Relaxed structures: P4/mmm FePt(101) on Fd-3m LaRh2(111)

2 cells of FePt(101) on 1 of LaRh2(111), with [1-1-1] along [10-1]; the film is strained by +1.5% and −1.1% in the plane and −0.2% along its normal. The learned potential PET-MAD placed the film on the substrate, for up to three pairs of terminations. DFT then relaxed up to 6 Å on each side of the interface, with the rest of the substrate held and the rest of the film rigid, and the same atoms of each slab alone.

The interface (12 Fe, 6 La, 12 Pt and 12 Rh atoms), relaxed in r2SCAN+rVV10:
42
Lattice="5.3938 0 0 -2.6969 4.6712 0 0 0 40.32" pbc="T T F"
La 0.008 3.122 7.435
Rh 1.337 0.762 8.88
Rh 4.074 0.768 8.887
Rh 2.703 3.136 8.886
La -0.001 3.112 10.632
Rh 2.698 1.554 11.008
La 2.694 4.67 11.63
Rh 2.697 0 13.268
Rh -1.348 2.336 13.268
Rh 1.348 2.336 13.268
La 0 0 14.943
Rh -0.012 3.112 15.459
La 2.696 1.553 16.049
Rh 1.339 3.889 17.631
Rh -0.009 1.562 17.662
Rh -1.349 3.876 17.661
La 2.653 1.534 19.385
Rh 2.671 4.658 19.815
Fe -0.007 1.533 21.805
Fe -1.368 3.895 21.805
Pt 1.276 3.851 21.974
Pt 2.736 1.581 22.166
Pt -0.436 2.857 24.046
Pt 0.929 0.531 24.082
Fe 3.636 0.466 24.274
Fe 2.226 2.906 24.278
Fe 0.911 2.072 26.331
Pt 3.633 2.088 26.345
Fe -0.435 4.405 26.331
Pt 2.297 4.43 26.374
Fe -0.434 1.288 28.535
Pt 2.263 1.288 28.535
Fe -1.782 3.623 28.535
Pt 0.915 3.623 28.535
Pt 0.844 0.468 30.728
Fe 3.541 0.468 30.728
Pt -0.505 2.804 30.728
Fe 2.192 2.804 30.728
Fe 0.773 1.984 32.921
Pt 3.47 1.984 32.921
Fe -0.576 4.32 32.921
Pt 2.121 4.32 32.921

The strained slab of P4/mmm FePt(101) alone (12 Fe and 12 Pt atoms), relaxed in r2SCAN+rVV10:
24
Lattice="5.3938 0 0 -2.6969 4.6712 0 0 0 24" pbc="T T F"
Fe -0.358 1.391 6.481
Fe -1.706 3.726 6.481
Pt 2.373 1.415 6.608
Pt 1.024 3.751 6.608
Pt 0.713 0.442 8.668
Pt -0.635 2.778 8.668
Fe 3.404 0.441 8.79
Fe 2.056 2.776 8.79
Fe 0.73 1.997 10.899
Pt 3.442 2.009 10.921
Fe -0.618 4.332 10.899
Pt 2.093 4.345 10.921
Fe -0.619 1.209 13.096
Pt 2.078 1.209 13.096
Fe -1.967 3.545 13.096
Pt 0.73 3.545 13.096
Pt 0.659 0.389 15.289
Fe 3.356 0.389 15.289
Pt -0.69 2.725 15.289
Fe 2.007 2.725 15.289
Fe 0.588 1.905 17.482
Pt 3.284 1.905 17.482
Fe -0.761 4.241 17.482
Pt 1.936 4.241 17.482
